Relaxed structures from a DFT study of AlCl3I adsorbed on Al/Sc-terminated Al3Sc(111)

They can include metastable forms and reference structures, such as a clean host or a free molecule. Learned potentials proposed many of the starting structures, and made any amorphous part.

A slab (Al49Cl3ISc16), relaxed in rev-vdW-DF2 with the first 32 atoms held:
69
Lattice="11.5808 0 0 -5.7904 10.0292 0 0 0 25" pbc="T T F"
Sc 0 0 6
Al 2.895 0 6
Sc 5.79 0 6
Al 8.686 0 6
Al -1.448 2.507 6
Al 1.448 2.507 6
Al 4.343 2.507 6
Al 7.238 2.507 6
Sc -2.895 5.015 6
Al 0 5.015 6
Sc 2.895 5.015 6
Al 5.79 5.015 6
Al -4.343 7.522 6
Al -1.448 7.522 6
Al 1.448 7.522 6
Al 4.343 7.522 6
Al 1.448 0.836 8.364
Al 4.343 0.836 8.364
Al 7.238 0.836 8.364
Al 10.133 0.836 8.364
Sc 0 3.343 8.364
Al 2.895 3.343 8.364
Sc 5.79 3.343 8.364
Al 8.686 3.343 8.364
Al -1.448 5.85 8.364
Al 1.448 5.85 8.364
Al 4.343 5.85 8.364
Al 7.238 5.85 8.364
Sc -2.895 8.358 8.364
Al 0 8.358 8.364
Sc 2.895 8.358 8.364
Al 5.79 8.358 8.364
Sc 2.895 1.671 10.716
Sc 8.682 1.673 10.703
Sc -0.003 6.688 10.704
Al -0.001 1.698 10.816
Al 5.787 1.716 10.776
Al -1.426 4.166 10.803
Al 1.424 4.166 10.817
Al 4.33 4.162 10.755
Al 7.239 4.16 10.751
Al -2.878 6.694 10.751
Al 2.873 6.691 10.754
Sc 5.791 6.686 10.757
Al -4.334 9.213 10.755
Al -1.488 9.173 10.776
Al 1.482 9.173 10.771
Al 4.327 9.209 10.754
Al 5.787 4.884 13.043
Al -4.229 7.588 13.045
Al 4.223 7.588 13.015
Sc 5.785 0.002 13.051
Al 4.364 2.5 13.247
Al 7.224 2.478 13.239
Sc 2.928 5.041 13.209
Sc 8.657 5.029 13.166
Al -1.43 7.546 13.243
Al 1.435 7.565 13.225
Al 2.851 10.019 13.225
Sc 5.783 9.986 13.204
Al -1.438 2.52 13.258
Al 1.432 2.514 13.277
Al -0.008 4.997 13.257
Al -2.88 10.014 13.25
Cl 3.746 5.707 15.853
Cl 5.581 8.882 15.851
I 7.692 5.555 16.106
Al 5.472 6.829 16.652
Cl 5.304 6.921 18.741

A slab (Al49Cl3ISc16), relaxed in rev-vdW-DF2 with the first 32 atoms held:
69
Lattice="11.5808 0 0 -5.7904 10.0292 0 0 0 25" pbc="T T F"
Sc 0 0 6
Al 2.895 0 6
Sc 5.79 0 6
Al 8.686 0 6
Al -1.448 2.507 6
Al 1.448 2.507 6
Al 4.343 2.507 6
Al 7.238 2.507 6
Sc -2.895 5.015 6
Al 0 5.015 6
Sc 2.895 5.015 6
Al 5.79 5.015 6
Al -4.343 7.522 6
Al -1.448 7.522 6
Al 1.448 7.522 6
Al 4.343 7.522 6
Al 1.448 0.836 8.364
Al 4.343 0.836 8.364
Al 7.238 0.836 8.364
Al 10.133 0.836 8.364
Sc 0 3.343 8.364
Al 2.895 3.343 8.364
Sc 5.79 3.343 8.364
Al 8.686 3.343 8.364
Al -1.448 5.85 8.364
Al 1.448 5.85 8.364
Al 4.343 5.85 8.364
Al 7.238 5.85 8.364
Sc -2.895 8.358 8.364
Al 0 8.358 8.364
Sc 2.895 8.358 8.364
Al 5.79 8.358 8.364
Sc 2.887 1.67 10.713
Sc 8.68 1.674 10.723
Al -1.443 4.161 10.742
Sc 5.801 6.689 10.7
Al 1.44 9.22 10.738
Al -0.005 1.715 10.773
Al 5.779 1.699 10.802
Al 1.435 4.161 10.772
Al 4.351 4.174 10.795
Al 7.192 4.159 10.771
Al -2.893 6.725 10.768
Sc 0.013 6.683 10.756
Al 2.915 6.704 10.764
Al -4.311 9.178 10.765
Al -1.468 9.187 10.792
Al 4.316 9.178 10.764
Sc 8.658 5.005 13.05
Al 1.511 7.628 13.049
Sc 0.007 0.008 13.052
Al -0.092 4.929 13.143
Al 4.337 2.55 13.239
Al 7.205 2.54 13.24
Al 5.765 5.004 13.244
Sc 2.858 5.057 13.165
Al -1.503 7.491 13.203
Al 4.371 7.551 13.197
Al -2.929 10.001 13.216
Sc -0.002 10.022 13.217
Al 2.916 9.998 13.215
Al -1.443 2.515 13.256
Al 1.429 2.513 13.26
Al -4.33 7.547 13.253
I 1.636 6.017 15.89
Cl -0.027 9.655 15.854
Cl 3.469 9.479 16.413
Al 1.606 8.53 16.839
Cl 1.108 8.271 18.863

A slab (Al49Cl3ISc16), relaxed in rev-vdW-DF2 with the first 32 atoms held:
69
Lattice="11.5808 0 0 -5.7904 10.0292 0 0 0 25" pbc="T T F"
Sc 0 0 6
Al 2.895 0 6
Sc 5.79 0 6
Al 8.686 0 6
Al -1.448 2.507 6
Al 1.448 2.507 6
Al 4.343 2.507 6
Al 7.238 2.507 6
Sc -2.895 5.015 6
Al 0 5.015 6
Sc 2.895 5.015 6
Al 5.79 5.015 6
Al -4.343 7.522 6
Al -1.448 7.522 6
Al 1.448 7.522 6
Al 4.343 7.522 6
Al 1.448 0.836 8.364
Al 4.343 0.836 8.364
Al 7.238 0.836 8.364
Al 10.133 0.836 8.364
Sc 0 3.343 8.364
Al 2.895 3.343 8.364
Sc 5.79 3.343 8.364
Al 8.686 3.343 8.364
Al -1.448 5.85 8.364
Al 1.448 5.85 8.364
Al 4.343 5.85 8.364
Al 7.238 5.85 8.364
Sc -2.895 8.358 8.364
Al 0 8.358 8.364
Sc 2.895 8.358 8.364
Al 5.79 8.358 8.364
Sc 2.9 1.677 10.701
Al -1.453 4.198 10.748
Sc -0.004 6.69 10.718
Sc 5.786 6.684 10.716
Al 1.455 9.173 10.745
Al 0.008 1.689 10.767
Al 5.782 1.703 10.756
Sc 8.68 1.666 10.757
Al 1.42 4.168 10.764
Al 4.38 4.162 10.768
Al 7.221 4.177 10.787
Al -2.901 6.715 10.802
Al 2.895 6.729 10.771
Al -4.335 9.19 10.797
Al -1.492 9.174 10.772
Al 4.331 9.177 10.773
Al -1.386 2.603 13.053
Sc 2.912 5.024 13.051
Al 2.84 9.924 13.131
Sc -0.011 10.025 13.053
Sc 11.546 0.041 13.179
Al 4.361 2.526 13.231
Al 7.186 2.521 13.224
Al 1.479 2.558 13.19
Sc -2.879 5.011 13.22
Al 0.05 4.987 13.189
Al 5.778 4.982 13.228
Al -4.335 7.566 13.243
Al -1.467 7.562 13.236
Al -2.908 10.021 13.24
Al 1.454 7.525 13.265
Al 4.33 7.522 13.254
Cl -2.529 4.699 15.868
I -0.638 1.108 16.062
Cl 7.122 1.76 16.143
Al 8.951 2.692 16.796
Cl 9.168 2.908 18.873

A slab (Al49Cl3ISc16), relaxed in rev-vdW-DF2 with the first 32 atoms held:
69
Lattice="11.5808 0 0 -5.7904 10.0292 0 0 0 25" pbc="T T F"
Sc 0 0 6
Al 2.895 0 6
Sc 5.79 0 6
Al 8.686 0 6
Al -1.448 2.507 6
Al 1.448 2.507 6
Al 4.343 2.507 6
Al 7.238 2.507 6
Sc -2.895 5.015 6
Al 0 5.015 6
Sc 2.895 5.015 6
Al 5.79 5.015 6
Al -4.343 7.522 6
Al -1.448 7.522 6
Al 1.448 7.522 6
Al 4.343 7.522 6
Al 1.448 0.836 8.364
Al 4.343 0.836 8.364
Al 7.238 0.836 8.364
Al 10.133 0.836 8.364
Sc 0 3.343 8.364
Al 2.895 3.343 8.364
Sc 5.79 3.343 8.364
Al 8.686 3.343 8.364
Al -1.448 5.85 8.364
Al 1.448 5.85 8.364
Al 4.343 5.85 8.364
Al 7.238 5.85 8.364
Sc -2.895 8.358 8.364
Al 0 8.358 8.364
Sc 2.895 8.358 8.364
Al 5.79 8.358 8.364
Sc 2.896 1.68 10.706
Sc 8.679 1.677 10.716
Al 4.354 4.164 10.748
Sc -0.002 6.688 10.714
Al -0.003 1.694 10.806
Al 5.792 1.719 10.771
Al -1.436 4.169 10.793
Al 1.405 4.158 10.771
Al 7.23 4.17 10.78
Al -2.886 6.686 10.752
Al 2.881 6.716 10.75
Sc 5.779 6.689 10.76
Al -4.331 9.202 10.762
Al -1.475 9.181 10.765
Al 1.481 9.178 10.768
Al 4.318 9.195 10.779
Al -4.233 7.548 13.049
Sc 5.808 0.011 13.052
Sc 2.887 5.012 13.054
Al 4.233 7.535 13.142
Al -1.414 2.51 13.247
Al 4.364 2.524 13.231
Al 7.216 2.514 13.239
Sc -2.895 5.039 13.22
Al 0.017 4.98 13.219
Al 5.774 4.952 13.199
Al -1.433 7.584 13.199
Al -2.843 10.021 13.178
Al 2.883 10.012 13.242
Sc 5.809 9.986 13.182
Al 1.439 2.51 13.257
Al 1.449 7.54 13.265
Cl -3.012 5.519 15.868
Cl 5.062 5.345 16.098
I -5.143 8.975 16.079
Al 6.782 6.449 16.787
Cl 7.053 6.494 18.868

A slab (Al49Cl3ISc16), relaxed in rev-vdW-DF2 with the first 32 atoms held:
69
Lattice="11.5808 0 0 -5.7904 10.0292 0 0 0 25" pbc="T T F"
Sc 0 0 6
Al 2.895 0 6
Sc 5.79 0 6
Al 8.686 0 6
Al -1.448 2.507 6
Al 1.448 2.507 6
Al 4.343 2.507 6
Al 7.238 2.507 6
Sc -2.895 5.015 6
Al 0 5.015 6
Sc 2.895 5.015 6
Al 5.79 5.015 6
Al -4.343 7.522 6
Al -1.448 7.522 6
Al 1.448 7.522 6
Al 4.343 7.522 6
Al 1.448 0.836 8.364
Al 4.343 0.836 8.364
Al 7.238 0.836 8.364
Al 10.133 0.836 8.364
Sc 0 3.343 8.364
Al 2.895 3.343 8.364
Sc 5.79 3.343 8.364
Al 8.686 3.343 8.364
Al -1.448 5.85 8.364
Al 1.448 5.85 8.364
Al 4.343 5.85 8.364
Al 7.238 5.85 8.364
Sc -2.895 8.358 8.364
Al 0 8.358 8.364
Sc 2.895 8.358 8.364
Al 5.79 8.358 8.364
Sc 2.895 1.674 10.716
Sc 8.674 1.662 10.707
Al 1.463 4.167 10.742
Sc 5.787 6.693 10.713
Al -1.476 9.193 10.746
Al -0.005 1.706 10.768
Al 5.787 1.722 10.77
Al -1.454 4.154 10.757
Al 4.358 4.178 10.796
Al 7.218 4.173 10.802
Al -2.911 6.709 10.777
Sc -0.017 6.675 10.759
Al 2.895 6.704 10.79
Al -4.311 9.178 10.769
Al 1.467 9.177 10.761
Al 4.306 9.171 10.77
Sc 5.792 0.031 13.049
Al 0.04 4.889 13.039
Sc 5.791 10.017 13.052
Al -1.431 2.479 13.191
Al 1.414 2.485 13.228
Al 4.379 2.53 13.225
Sc -2.846 5.025 13.167
Sc 2.876 5.019 13.224
Al 5.807 5.001 13.239
Al -4.328 7.545 13.241
Al -1.474 7.644 13.157
Al 1.451 7.598 13.185
Al 4.336 7.552 13.229
Al 7.234 2.527 13.256
Al -2.908 10.023 13.26
Al 2.896 10.004 13.257
Cl 2.513 5.248 15.854
I -1.471 5.641 15.893
Cl 0.578 2.329 16.47
Al 0.719 4.418 16.859
Cl 0.757 5.026 18.869
